Relaxed point defects in MgGa2Te4 (I-4)

Each is one defect in a periodic cell, named by the atoms that it adds and removes. Nearby atoms may have rearranged, and its site needn't be the most stable one. Unless it was free, the lattice is the bulk crystal's, which may come from another functional.

One Te vacancy (Ga16Mg8Te31, charge +2), relaxed in r2SCAN+rVV10:
55
Lattice="-12.3364 0 0 0 -12.3364 0 -6.1682 -6.1682 11.7415" pbc="T T T"
Ga -3.139 -9.285 0.035
Mg -6.146 -6.136 0.009
Ga -9.195 -3.129 0.034
Ga -3.116 -3.134 0.031
Mg -6.094 -0.083 0.088
Te -1.703 -7.647 1.541
Te -7.867 -7.716 1.637
Te -10.611 -4.642 1.641
Te -7.844 -1.569 1.633
Te -4.453 -10.828 1.675
Te -4.484 -4.661 1.66
Te -1.72 -1.574 1.653
Ga -12.299 -3.084 2.935
Ga -6.146 -9.281 2.961
Ga -6.183 -3.122 2.954
Ga -12.762 -8.891 3.378
Te -10.783 -13.66 4.185
Te -7.757 -10.911 4.238
Te -4.676 -13.753 4.278
Te -13.901 -10.975 4.286
Te -10.788 -7.557 4.302
Te -4.644 -7.562 4.264
Te -7.72 -4.791 4.291
Te -13.85 -4.745 4.268
Mg -9.247 -15.363 5.822
Mg -3.09 -15.414 5.863
Ga -12.269 -12.343 5.894
Ga -6.221 -12.337 5.85
Mg -9.241 -9.274 5.938
Mg -3.14 -9.24 5.905
Ga -6.174 -6.174 5.888
Ga -12.336 -6.095 5.917
Te -13.726 -13.873 7.455
Te -7.559 -13.887 7.49
Te -10.936 -10.795 7.524
Te -4.836 -10.776 7.464
Te -13.699 -7.726 7.463
Te -7.559 -7.701 7.52
Te -10.915 -4.562 7.472
Te -4.771 -4.622 7.477
Ga -15.409 -12.279 8.703
Ga -15.423 -6.183 8.718
Ga -9.24 -12.353 8.818
Ga -9.257 -6.127 8.788
Te -13.773 -16.965 10.102
Te -7.711 -16.773 10.149
Te -16.909 -14.037 10.058
Te -13.875 -10.669 10.117
Te -16.843 -7.905 10.108
Te -10.753 -7.848 10.133
Te -10.791 -14.018 10.159
Te -7.717 -10.678 10.171
Ga -14.946 -15.095 11.332
Mg -6.534 -6.599 11.346
Mg -18.406 -12.319 11.728

One Te vacancy (Ga16Mg8Te31, charge -2), relaxed in r2SCAN+rVV10:
55
Lattice="-12.3364 0 0 0 -12.3364 0 -6.1682 -6.1682 11.7415" pbc="T T T"
Ga -9.574 -9.848 0.045
Ga -3.096 -9.185 0.027
Mg -12.351 -6.256 0.04
Ga -9.301 -3.033 0.025
Mg -6.275 -6.214 0.067
Mg -11.818 -11.626 0.455
Te -7.982 -7.947 1.466
Te -1.535 -1.423 1.5
Te -4.492 -10.8 1.594
Te -10.67 -4.613 1.623
Te -4.47 -4.577 1.57
Te -7.81 -1.516 1.588
Te -1.689 -7.76 1.671
Ga -12.33 -9.791 2.558
Ga -6.225 -9.247 2.863
Ga -6.149 -3.068 2.931
Ga -12.352 -3.026 2.898
Te -10.939 -7.831 4.1
Te -10.846 -13.639 4.224
Te -4.673 -7.566 4.209
Te -7.709 -4.772 4.209
Te -4.638 -13.738 4.302
Te -7.715 -10.905 4.289
Te -13.827 -4.718 4.289
Te -14.054 -11.011 4.353
Mg -9.251 -15.363 5.77
Mg -9.292 -9.194 5.849
Ga -12.267 -6.292 5.766
Ga -6.162 -6.159 5.844
Mg -15.392 -15.407 5.918
Ga -12.429 -12.299 5.885
Ga -6.182 -12.304 5.907
Mg -3.142 -9.236 5.855
Te -13.728 -7.762 7.432
Te -10.828 -4.694 7.367
Te -13.736 -13.862 7.548
Te -7.582 -13.892 7.472
Te -10.936 -10.789 7.472
Te -4.799 -10.742 7.53
Te -7.532 -7.714 7.47
Te -4.737 -4.661 7.471
Ga -9.273 -12.339 8.808
Ga -15.326 -6.184 8.806
Ga -9.123 -6.11 8.841
Ga -15.463 -12.321 8.85
Te -13.797 -16.799 10.004
Te -10.826 -13.991 10.143
Te -10.711 -7.79 10.113
Te -16.906 -14.006 10.191
Te -7.713 -10.693 10.165
Te -13.921 -10.609 10.177
Te -7.64 -16.78 10.266
Te -16.971 -7.54 10.388
Mg -12.333 -18.456 11.664
Ga -9.179 -9.174 11.739

One Te vacancy (Ga16Mg8Te31, charge +1, atomic moments summing to 0.5 μB), relaxed in r2SCAN+rVV10:
55
Lattice="-12.3364 0 0 0 -12.3364 0 -6.1682 -6.1682 11.7415" pbc="T T T"
Ga -3.108 -9.233 0.034
Mg -6.126 -6.136 0.021
Ga -3.119 -3.15 0.018
Ga -9.183 -3.145 0.029
Mg -6.09 -0.084 0.098
Te -1.749 -7.604 1.512
Te -4.453 -10.802 1.647
Te -7.864 -7.719 1.633
Te -10.62 -4.655 1.612
Te -7.848 -1.574 1.633
Te -1.704 -1.593 1.623
Te -4.474 -4.658 1.68
Ga -12.283 -3.091 2.931
Ga -6.142 -9.281 2.962
Ga -6.174 -3.114 2.962
Ga -13.167 -8.553 3.841
Te -10.777 -13.682 4.202
Te -13.905 -11.079 4.213
Te -4.657 -13.753 4.278
Te -7.743 -10.912 4.252
Te -10.751 -7.559 4.263
Te -4.639 -7.583 4.285
Te -13.808 -4.76 4.276
Te -7.709 -4.796 4.286
Mg -9.241 -15.379 5.826
Mg -15.398 -9.322 5.833
Ga -12.326 -12.349 5.866
Ga -6.196 -12.331 5.86
Mg -9.263 -9.245 5.915
Ga -6.174 -6.188 5.895
Ga -12.218 -6.104 5.89
Mg -15.402 -3.092 5.851
Te -13.669 -7.726 7.422
Te -13.728 -13.899 7.477
Te -7.55 -13.893 7.481
Te -10.951 -10.802 7.485
Te -4.808 -10.767 7.462
Te -7.566 -7.703 7.534
Te -4.756 -4.628 7.467
Te -10.908 -4.534 7.509
Ga -15.408 -12.295 8.708
Ga -15.393 -6.205 8.682
Ga -9.262 -12.353 8.785
Ga -9.257 -6.116 8.8
Te -13.776 -16.984 10.109
Te -7.705 -16.769 10.145
Te -16.916 -14.042 10.064
Te -10.801 -14.01 10.143
Te -13.855 -10.679 10.111
Te -7.732 -10.685 10.142
Te -16.813 -7.905 10.101
Te -10.765 -7.85 10.13
Ga -14.943 -15.096 11.323
Mg -6.533 -6.609 11.307
Mg -18.454 -12.349 11.735

One Mg vacancy (Ga16Mg7Te32, charge -2), relaxed in r2SCAN+rVV10:
55
Lattice="-12.3364 0 0 0 -12.3364 0 -6.1682 -6.1682 11.7415" pbc="T T T"
Mg -12.329 -6.164 0.001
Ga -9.289 -9.319 0.053
Ga -3.046 -3.034 0.054
Te -10.812 -10.867 1.433
Te -1.522 -1.476 1.417
Te -4.477 -10.784 1.597
Te -7.853 -7.719 1.594
Te -1.683 -7.706 1.598
Te -10.631 -4.625 1.595
Te -4.474 -4.633 1.607
Te -7.838 -1.559 1.579
Ga -12.265 -9.273 2.843
Ga -12.398 -3.062 2.83
Ga -6.18 -9.271 2.907
Ga -6.156 -3.076 2.908
Te -10.83 -13.765 4.237
Te -13.848 -10.896 4.241
Te -4.618 -13.732 4.254
Te -7.727 -10.94 4.255
Te -10.803 -7.569 4.263
Te -4.663 -7.597 4.278
Te -13.856 -4.754 4.264
Te -7.687 -4.741 4.275
Ga -12.336 -12.331 5.832
Mg -9.277 -15.416 5.867
Ga -6.176 -12.341 5.872
Mg -15.402 -9.253 5.871
Mg -9.245 -9.23 5.867
Ga -12.333 -6.168 5.877
Ga -6.175 -6.168 5.896
Mg -3.082 -3.097 5.863
Te -13.739 -13.864 7.458
Te -7.55 -13.924 7.487
Te -10.91 -10.821 7.456
Te -4.771 -10.78 7.479
Te -13.736 -7.714 7.484
Te -7.576 -7.703 7.498
Te -10.92 -4.64 7.486
Te -4.739 -4.646 7.48
Ga -9.233 -12.361 8.802
Ga -15.425 -12.332 8.804
Ga -15.444 -6.228 8.877
Ga -9.209 -6.116 8.889
Te -13.885 -16.811 10.134
Te -16.93 -14.009 10.149
Te -10.769 -14.02 10.147
Te -7.74 -10.668 10.139
Te -13.902 -10.648 10.135
Te -10.778 -7.859 10.14
Te -7.635 -17.003 10.324
Te -17.034 -7.655 10.316
Ga -9.175 -15.463 11.692
Mg -12.336 -12.332 11.736
Ga -15.496 -9.202 11.676
Mg -12.326 -6.163 11.729

One Mg vacancy (Ga16Mg7Te32, charge -1, atomic moments summing to 0.6 μB), relaxed in r2SCAN+rVV10:
55
Lattice="-12.3364 0 0 0 -12.3364 0 -6.1682 -6.1682 11.7415" pbc="T T T"
Ga -9.278 -9.288 0.045
Mg -6.149 -6.165 -0.001
Ga -3.071 -3.046 0.015
Te -10.79 -10.87 1.413
Te -1.498 -1.468 1.367
Te -4.481 -10.782 1.597
Te -7.854 -7.706 1.603
Te -1.691 -7.703 1.589
Te -10.624 -4.656 1.614
Te -4.449 -4.622 1.618
Te -7.84 -1.55 1.604
Ga -12.304 -9.296 2.823
Ga -12.362 -3.065 2.832
Ga -6.178 -9.261 2.913
Ga -6.142 -3.07 2.92
Te -10.819 -13.746 4.226
Te -13.867 -10.926 4.227
Te -4.589 -13.726 4.251
Te -7.719 -10.932 4.26
Te -10.84 -7.605 4.26
Te -4.657 -7.581 4.268
Te -13.861 -4.732 4.255
Te -7.675 -4.741 4.272
Ga -12.339 -12.333 5.83
Mg -9.267 -15.407 5.85
Ga -6.158 -12.321 5.869
Mg -15.398 -9.244 5.85
Mg -9.252 -9.23 5.873
Ga -12.349 -6.164 5.878
Ga -6.176 -6.173 5.897
Mg -15.42 -3.096 5.891
Te -13.731 -13.862 7.468
Te -7.546 -13.907 7.476
Te -10.929 -10.81 7.453
Te -4.752 -10.764 7.484
Te -13.772 -7.693 7.502
Te -7.569 -7.714 7.5
Te -10.902 -4.643 7.473
Te -4.776 -4.633 7.501
Ga -9.245 -12.351 8.785
Ga -15.411 -12.326 8.811
Ga -15.473 -6.185 8.905
Ga -9.224 -6.148 8.882
Te -13.883 -16.806 10.138
Te -16.932 -14.008 10.135
Te -10.765 -14.028 10.127
Te -7.733 -10.667 10.126
Te -13.884 -10.634 10.137
Te -10.815 -7.872 10.124
Te -17.045 -7.718 10.337
Te -7.646 -17.069 10.382
Ga -9.191 -15.451 11.693
Mg -18.496 -12.336 11.734
Ga -15.46 -9.237 11.726
Mg -12.33 -6.164 11.734

One Ga vacancy (Ga15Mg8Te32, charge -3), relaxed in r2SCAN+rVV10:
55
Lattice="-12.3364 0 0 0 -12.3364 0 -6.1682 -6.1682 11.7415" pbc="T T T"
Mg -6.159 -12.323 0.002
Ga -9.297 -9.284 0.023
Mg -12.337 -6.167 0.006
Ga -3.055 -3.072 0.026
Mg -12.346 -12.333 0.077
Te -4.436 -10.791 1.598
Te -7.811 -7.738 1.574
Te -1.702 -7.68 1.575
Te -10.615 -4.673 1.579
Te -4.526 -4.629 1.586
Te -7.868 -1.529 1.6
Te -10.684 -10.778 1.671
Te -1.643 -1.596 1.661
Ga -6.146 -9.283 2.932
Ga -6.182 -3.065 2.931
Ga -12.456 -9.257 3.03
Ga -12.215 -3.111 3.025
Te -10.794 -7.533 4.248
Te -4.635 -13.753 4.26
Te -7.704 -10.913 4.265
Te -4.641 -7.593 4.29
Te -13.888 -4.805 4.256
Te -7.708 -4.735 4.291
Te -11.007 -13.749 4.449
Te -13.687 -10.935 4.467
Mg -9.303 -15.323 5.818
Mg -15.389 -9.348 5.821
Mg -15.327 -15.378 5.916
Ga -6.174 -12.341 5.876
Mg -9.312 -9.262 5.917
Ga -12.343 -6.178 5.872
Ga -6.172 -6.162 5.875
Te -13.758 -13.682 7.301
Te -10.908 -10.953 7.267
Te -7.535 -13.902 7.486
Te -4.819 -10.781 7.487
Te -13.738 -7.74 7.484
Te -7.565 -7.712 7.479
Te -10.933 -4.623 7.474
Te -4.736 -4.624 7.451
Ga -15.464 -12.465 8.713
Ga -9.23 -12.196 8.688
Ga -15.388 -6.167 8.784
Ga -9.278 -6.182 8.785
Te -13.885 -16.798 10.136
Te -10.752 -13.953 10.056
Te -13.952 -10.703 10.083
Te -10.789 -7.866 10.144
Te -7.747 -16.862 10.16
Te -17.011 -14.055 10.176
Te -7.679 -10.624 10.171
Te -16.941 -7.801 10.167
Ga -9.279 -15.359 11.706
Mg -12.346 -12.336 11.662
Ga -15.407 -9.281 11.73

One Ga vacancy (Ga15Mg8Te32, charge -2, atomic moments summing to 0.6 μB), relaxed in r2SCAN+rVV10:
55
Lattice="-12.3364 0 0 0 -12.3364 0 -6.1682 -6.1682 11.7415" pbc="T T T"
Mg -6.168 -12.332 0.011
Ga -9.293 -9.264 0.006
Mg -0.014 -6.15 0.011
Ga -3.067 -3.079 0.027
Mg -12.338 -12.322 0.05
Te -10.679 -10.764 1.645
Te -4.435 -10.798 1.611
Te -7.82 -7.729 1.575
Te -1.709 -7.688 1.584
Te -10.663 -4.614 1.612
Te -4.515 -4.633 1.6
Te -7.873 -1.544 1.608
Te -1.66 -1.55 1.653
Ga -6.151 -9.272 2.923
Ga -6.182 -3.078 2.94
Ga -12.424 -9.243 3.013
Ga -12.262 -3.033 3.06
Te -7.703 -10.924 4.25
Te -10.791 -7.513 4.24
Te -4.637 -13.761 4.273
Te -4.635 -7.591 4.277
Te -13.877 -4.755 4.278
Te -7.704 -4.766 4.283
Te -10.818 -13.704 4.386
Te -13.557 -10.939 4.551
Mg -3.058 -9.353 5.797
Mg -9.272 -15.393 5.854
Ga -6.172 -12.337 5.871
Mg -9.295 -9.253 5.874
Ga -12.342 -6.169 5.872
Ga -6.172 -6.183 5.88
Mg -15.367 -15.384 5.951
Te -10.977 -10.935 7.243
Te -13.744 -13.718 7.313
Te -7.529 -13.909 7.484
Te -4.806 -10.782 7.479
Te -13.75 -7.733 7.46
Te -7.574 -7.732 7.485
Te -10.947 -4.629 7.49
Te -4.761 -4.642 7.474
Ga -15.434 -12.437 8.703
Ga -9.267 -12.271 8.664
Ga -15.399 -6.175 8.795
Ga -9.287 -6.197 8.792
Te -7.754 -16.862 10.143
Te -13.89 -16.813 10.14
Te -10.785 -13.982 10.064
Te -13.941 -10.691 10.094
Te -7.734 -10.651 10.139
Te -10.811 -7.893 10.134
Te -16.991 -14.013 10.166
Te -16.952 -7.817 10.158
Ga -9.276 -15.374 11.707
Mg -12.345 -12.333 11.676
Ga -15.424 -9.276 11.736

One interstitial Te atom (Ga16Mg8Te33, charge -2), relaxed in r2SCAN+rVV10:
57
Lattice="-12.3364 0 0 0 -12.3364 0 -6.1682 -6.1682 11.7415" pbc="T T T"
Mg -12.339 -6.147 0.041
Mg -6.261 -6.289 0.185
Te -8.52 -7.541 1.239
Te -4.293 -11.131 1.372
Te -10.712 -10.853 1.496
Te -4.506 -4.521 1.545
Te -7.851 -1.518 1.519
Te -1.718 -7.762 1.563
Te -10.632 -4.571 1.595
Te -1.671 -1.508 1.639
Te -6.051 -7.701 2.765
Ga -12.315 -9.259 2.866
Ga -12.224 -2.967 2.926
Ga -6.165 -3.006 2.918
Ga -5.165 -10.049 3.781
Te -10.705 -13.6 4.229
Te -7.734 -11.088 4.208
Te -10.811 -7.57 4.241
Te -13.775 -4.645 4.224
Te -13.814 -10.902 4.264
Te -7.679 -4.653 4.308
Te -4.676 -13.713 4.354
Te -4.022 -6.864 4.665
Mg -9.138 -9.279 5.734
Mg -3.278 -9.321 5.741
Mg -9.306 -15.361 5.857
Ga -12.279 -12.281 5.867
Ga -12.389 -6.22 5.858
Mg -15.413 -3.096 5.872
Ga -6.323 -12.375 5.96
Ga -6.055 -5.938 5.956
Te -13.727 -13.833 7.438
Te -10.881 -10.726 7.448
Te -7.499 -7.669 7.358
Te -10.953 -4.646 7.418
Te -4.835 -10.799 7.519
Te -13.756 -7.806 7.457
Te -7.682 -13.93 7.577
Te -4.738 -4.449 7.672
Ga -15.406 -6.201 8.728
Ga -9.224 -6.176 8.698
Ga -15.432 -12.302 8.792
Ga -9.318 -12.314 8.86
Te -13.913 -16.823 10.044
Te -7.704 -16.836 10.036
Te -17.13 -13.933 9.972
Te -10.761 -7.862 10.004
Te -13.821 -10.682 10.108
Te -16.939 -7.849 10.115
Te -10.851 -13.998 10.187
Te -7.748 -10.646 10.177
Ga -15.647 -15.501 11.485
Mg -12.349 -6.184 11.601
Ga -9.29 -15.512 11.691
Ga -15.377 -9.28 11.678
Ga -9.259 -9.152 11.736
Mg -6.242 -6.208 11.679

One interstitial Te atom (Ga16Mg8Te33, charge -1, atomic moments summing to 0.6 μB), loosely relaxed in r2SCAN+rVV10:
57
Lattice="-12.3364 0 0 0 -12.3364 0 -6.1682 -6.1682 11.7415" pbc="T T T"
Mg -12.326 -6.141 0.047
Mg -6.262 -6.242 0.062
Te -8.631 -7.4 1.075
Te -4.24 -11.086 1.447
Te -10.692 -10.861 1.526
Te -4.5 -4.56 1.521
Te -1.701 -7.741 1.587
Te -10.651 -4.544 1.623
Te -7.848 -1.535 1.556
Te -1.675 -1.506 1.626
Te -6.308 -7.633 2.674
Ga -12.318 -9.267 2.882
Ga -12.272 -2.966 2.936
Ga -6.139 -3.038 2.908
Ga -5.361 -9.884 3.573
Te -7.691 -11.084 4.238
Te -10.783 -7.588 4.228
Te -13.799 -4.688 4.219
Te -4.633 -13.739 4.322
Te -10.747 -13.613 4.257
Te -13.836 -10.916 4.275
Te -7.65 -4.638 4.347
Te -4.106 -7.079 4.639
Mg -9.142 -9.27 5.772
Ga -12.352 -6.212 5.835
Mg -9.312 -15.357 5.862
Ga -6.268 -12.446 5.937
Ga -12.3 -12.284 5.9
Mg -3.117 -9.315 5.887
Mg -15.38 -3.099 5.879
Ga -6.051 -5.994 5.976
Te -7.507 -7.678 7.406
Te -10.954 -4.64 7.421
Te -13.723 -13.841 7.474
Te -4.831 -10.821 7.458
Te -10.876 -10.732 7.463
Te -13.669 -7.775 7.496
Te -7.667 -13.937 7.561
Te -4.702 -4.488 7.644
Ga -15.372 -6.205 8.749
Ga -9.231 -6.161 8.719
Ga -15.445 -12.308 8.791
Ga -9.295 -12.32 8.855
Te -17.154 -13.947 9.953
Te -13.888 -16.824 10.08
Te -7.695 -16.83 10.058
Te -13.852 -10.632 10.057
Te -16.929 -7.854 10.101
Te -10.756 -7.827 10.066
Te -10.828 -14.024 10.168
Te -7.728 -10.649 10.166
Ga -15.675 -15.536 11.471
Ga -9.248 -15.471 11.704
Ga -15.386 -9.269 11.689
Ga -9.24 -9.173 11.735
Mg -12.344 -6.167 11.687
Mg -6.214 -6.213 11.68

One interstitial Mg atom (Ga16Mg9Te32, charge +2), relaxed in r2SCAN+rVV10:
57
Lattice="-12.3364 0 0 0 -12.3364 0 -6.1682 -6.1682 11.7415" pbc="T T T"
Te -1.472 -7.821 1.394
Te -4.651 -4.484 1.398
Te -10.593 -10.823 1.591
Te -4.435 -10.791 1.596
Te -7.853 -7.689 1.586
Te -10.599 -4.607 1.595
Te -7.859 -1.482 1.563
Te -1.686 -1.507 1.593
Ga -6.218 -9.311 2.827
Ga -12.248 -2.99 2.828
Mg -3.057 -6.152 2.903
Ga -12.228 -9.316 2.981
Ga -6.237 -2.985 2.969
Te -10.756 -13.698 4.235
Te -4.626 -13.691 4.225
Te -13.847 -10.934 4.241
Te -7.718 -10.929 4.235
Te -10.776 -7.528 4.226
Te -7.696 -4.754 4.229
Te -4.729 -7.728 4.421
Te -13.736 -4.563 4.425
Ga -6.169 -12.306 5.847
Mg -9.219 -9.215 5.845
Mg -9.237 -15.398 5.854
Mg -3.142 -15.281 5.946
Ga -12.297 -12.323 5.856
Ga -12.264 -6.222 5.926
Ga -6.2 -6.064 5.92
Mg -15.318 -9.331 5.956
Te -10.915 -10.757 7.441
Te -7.534 -13.87 7.453
Te -13.682 -13.846 7.484
Te -4.768 -10.796 7.472
Te -13.704 -7.703 7.508
Te -7.535 -7.692 7.465
Te -10.911 -4.607 7.464
Te -4.744 -4.589 7.49
Ga -9.226 -12.311 8.73
Ga -15.402 -12.323 8.77
Ga -9.227 -6.153 8.764
Ga -15.399 -6.144 8.811
Te -13.861 -16.791 10.113
Te -7.706 -16.809 10.089
Te -16.92 -14.017 10.087
Te -10.77 -13.987 10.065
Te -13.898 -10.61 10.078
Te -7.694 -10.625 10.068
Te -16.953 -7.822 10.11
Te -10.765 -7.819 10.09
Ga -9.31 -15.458 11.636
Mg -12.427 -12.389 11.6
Mg -18.379 -12.23 11.611
Ga -9.165 -9.169 11.641
Mg -12.308 -18.482 11.703
Mg -6.155 -18.471 11.714
Ga -15.412 -15.415 11.719
Ga -15.405 -9.213 11.706

One interstitial Mg atom (Ga16Mg9Te32, charge +1, atomic moments summing to 0.6 μB), relaxed in r2SCAN+rVV10:
57
Lattice="-12.3364 0 0 0 -12.3364 0 -6.1682 -6.1682 11.7415" pbc="T T T"
Te -1.451 -7.845 1.446
Te -4.652 -4.453 1.423
Te -7.839 -7.713 1.535
Te -10.618 -4.595 1.548
Te -1.676 -1.54 1.537
Te -10.57 -10.828 1.604
Te -4.449 -10.773 1.554
Te -7.868 -1.477 1.613
Ga -6.213 -9.305 2.823
Ga -12.253 -2.997 2.822
Mg -3.062 -6.149 2.876
Ga -12.191 -9.346 3.132
Ga -6.243 -2.981 3.125
Te -10.79 -13.694 4.244
Te -4.516 -13.569 4.223
Te -13.977 -11.029 4.219
Te -10.655 -7.425 4.225
Te -7.847 -4.85 4.215
Te -7.697 -10.916 4.258
Te -4.75 -7.71 4.415
Te -13.731 -4.568 4.422
Ga -12.379 -12.332 5.843
Mg -9.274 -3.087 5.842
Mg -3.126 -15.244 5.93
Ga -6.111 -12.284 5.854
Mg -15.351 -9.358 5.928
Mg -9.201 -9.18 5.851
Ga -12.206 -6.206 5.917
Ga -6.282 -6.064 5.906
Te -7.528 -13.886 7.399
Te -10.921 -10.763 7.388
Te -13.701 -7.715 7.442
Te -4.747 -4.589 7.429
Te -13.679 -13.862 7.534
Te -4.777 -10.768 7.526
Te -7.529 -7.696 7.521
Te -10.933 -4.582 7.517
Ga -9.224 -12.32 8.677
Ga -15.399 -12.315 8.794
Ga -15.395 -6.15 8.753
Ga -9.236 -6.142 8.788
Te -7.68 -10.658 10.027
Te -13.849 -16.822 10.08
Te -7.696 -16.802 10.097
Te -16.913 -14.025 10.09
Te -10.754 -13.968 10.064
Te -13.889 -10.601 10.095
Te -16.939 -7.802 10.099
Te -10.773 -7.824 10.089
Ga -9.278 -15.417 11.645
Mg -12.384 -12.355 11.62
Mg -18.412 -12.274 11.619
Ga -9.172 -9.226 11.608
Mg -18.461 -18.452 11.726
Ga -15.41 -15.466 11.699
Ga -15.385 -9.17 11.717
Mg -12.335 -6.183 11.722

One interstitial Ga atom (Ga17Mg8Te32, charge +3), relaxed in r2SCAN+rVV10:
57
Lattice="-12.3364 0 0 0 -12.3364 0 -6.1682 -6.1682 11.7415" pbc="T T T"
Te -1.554 -7.735 1.441
Te -4.589 -4.525 1.444
Te -10.646 -10.766 1.598
Te -4.422 -10.772 1.603
Te -7.866 -7.653 1.603
Te -10.596 -4.611 1.621
Te -7.828 -1.49 1.579
Te -1.701 -1.5 1.6
Ga -6.202 -9.274 2.788
Ga -12.268 -2.994 2.804
Ga -3.071 -6.13 2.901
Ga -12.257 -9.282 3.033
Ga -6.233 -2.972 3.025
Te -10.798 -13.726 4.247
Te -4.619 -13.661 4.228
Te -13.868 -10.926 4.244
Te -7.684 -10.86 4.24
Te -10.784 -7.502 4.237
Te -7.695 -4.749 4.245
Te -4.656 -7.645 4.387
Te -13.815 -4.622 4.391
Mg -9.252 -15.393 5.87
Ga -12.314 -12.315 5.86
Ga -6.17 -12.276 5.851
Mg -9.219 -9.189 5.86
Ga -6.186 -6.008 5.948
Mg -3.182 -15.268 5.963
Mg -15.289 -9.317 5.976
Ga -12.292 -6.26 5.951
Te -7.533 -13.852 7.443
Te -10.924 -10.744 7.432
Te -13.7 -13.84 7.482
Te -4.773 -10.759 7.471
Te -7.512 -7.669 7.47
Te -10.95 -4.606 7.46
Te -4.747 -4.563 7.541
Te -13.705 -7.713 7.561
Ga -9.23 -12.295 8.712
Ga -15.411 -12.299 8.782
Ga -15.398 -6.134 8.847
Ga -9.231 -6.135 8.766
Te -10.794 -13.964 10.034
Te -7.68 -10.616 10.044
Te -13.86 -16.781 10.144
Te -7.721 -16.76 10.096
Te -16.932 -13.996 10.111
Te -13.899 -10.592 10.105
Te -16.957 -7.805 10.144
Te -10.759 -7.826 10.098
Ga -9.367 -15.427 11.618
Mg -12.434 -12.395 11.601
Mg -18.381 -12.189 11.618
Ga -9.12 -9.162 11.626
Mg -12.294 -18.479 11.713
Mg -6.176 -18.443 11.715
Ga -15.412 -15.393 11.733
Ga -15.413 -9.201 11.735

One interstitial Ga atom (Ga17Mg8Te32, charge +1), loosely relaxed in r2SCAN+rVV10:
57
Lattice="-12.3364 0 0 0 -12.3364 0 -6.1682 -6.1682 11.7415" pbc="T T T"
Mg -6.177 -12.293 0.037
Ga -9.282 -9.253 0.041
Te -1.552 -7.801 1.479
Te -10.646 -10.829 1.637
Te -4.464 -10.746 1.641
Te -7.873 -7.707 1.643
Te -10.629 -4.601 1.62
Te -4.594 -4.47 1.552
Te -7.915 -1.5 1.581
Te -1.676 -1.512 1.613
Ga -4.39 -7.399 1.716
Ga -12.342 -3.078 2.933
Ga -12.306 -9.315 3.002
Ga -6.298 -9.346 3.016
Ga -6.269 -2.992 2.975
Te -13.903 -4.78 4.204
Te -10.826 -13.736 4.283
Te -4.665 -13.704 4.258
Te -7.806 -11.032 4.31
Te -13.895 -10.947 4.295
Te -10.823 -7.556 4.254
Te -7.738 -4.746 4.273
Te -4.756 -7.719 4.517
Mg -3.084 -3.078 5.814
Mg -9.273 -15.397 5.899
Ga -12.353 -12.352 5.903
Ga -6.189 -12.351 5.91
Mg -9.294 -9.25 5.866
Ga -12.37 -6.142 5.851
Mg -15.345 -9.324 6.01
Ga -6.251 -6.071 5.964
Te -13.759 -13.905 7.484
Te -7.556 -13.903 7.518
Te -10.966 -10.785 7.491
Te -4.801 -10.815 7.513
Te -13.706 -7.675 7.512
Te -7.611 -7.721 7.481
Te -10.974 -4.612 7.464
Te -4.74 -4.581 7.485
Ga -15.46 -12.377 8.802
Ga -9.254 -12.325 8.767
Ga -9.325 -6.2 8.761
Ga -15.411 -6.143 8.818
Te -7.7 -16.904 10.042
Te -10.782 -14.021 10.076
Te -13.936 -10.651 10.087
Te -7.753 -10.626 10.123
Te -16.967 -7.83 10.106
Te -13.897 -16.791 10.168
Te -16.981 -14.025 10.174
Te -10.836 -7.822 10.162
Ga -9.211 -15.507 11.607
Mg -12.409 -12.326 11.66
Mg -18.458 -12.233 11.699
Ga -15.441 -9.235 11.714
Ga -9.228 -9.168 11.716
Mg -18.489 -6.171 11.736

One interstitial Ga atom (Ga17Mg8Te32, charge +2, atomic moments summing to 0.6 μB), relaxed in r2SCAN+rVV10:
57
Lattice="-12.3364 0 0 0 -12.3364 0 -6.1682 -6.1682 11.7415" pbc="T T T"
Te -1.521 -7.775 1.391
Te -4.597 -4.512 1.447
Te -10.633 -10.771 1.585
Te -4.447 -10.789 1.617
Te -7.88 -7.678 1.597
Te -10.589 -4.587 1.609
Te -7.832 -1.498 1.562
Te -1.684 -1.476 1.613
Ga -6.287 -9.352 2.83
Ga -12.187 -2.909 2.832
Ga -12.266 -9.271 2.986
Ga -3.025 -6.148 3.023
Ga -6.214 -2.987 2.989
Te -4.637 -13.662 4.24
Te -7.778 -10.967 4.248
Te -13.855 -10.913 4.248
Te -10.793 -7.504 4.23
Te -7.701 -4.737 4.237
Te -10.701 -13.626 4.251
Te -4.794 -7.754 4.391
Te -13.685 -4.466 4.419
Mg -9.237 -9.204 5.847
Mg -9.239 -15.377 5.87
Mg -3.157 -15.265 5.949
Ga -12.29 -12.292 5.862
Ga -6.197 -12.295 5.871
Mg -15.337 -9.3 5.945
Ga -12.28 -6.191 5.924
Ga -6.204 -6.058 5.916
Te -7.538 -13.867 7.488
Te -13.681 -13.839 7.468
Te -4.771 -10.772 7.469
Te -10.929 -10.727 7.466
Te -13.718 -7.677 7.501
Te -7.528 -7.69 7.457
Te -10.913 -4.599 7.473
Te -4.75 -4.586 7.49
Ga -9.24 -12.295 8.739
Ga -15.394 -12.306 8.762
Ga -9.227 -6.157 8.768
Ga -15.405 -6.131 8.825
Te -13.867 -16.778 10.122
Te -7.731 -16.788 10.1
Te -16.928 -13.984 10.092
Te -10.79 -13.969 10.069
Te -13.886 -10.604 10.092
Te -7.699 -10.608 10.068
Te -16.957 -7.804 10.126
Te -10.767 -7.821 10.112
Ga -9.351 -15.446 11.648
Mg -12.422 -12.382 11.64
Mg -18.381 -12.191 11.624
Mg -12.303 -18.47 11.709
Mg -6.173 -18.449 11.717
Ga -15.423 -15.389 11.714
Ga -15.402 -9.208 11.707
Ga -9.146 -9.158 11.665
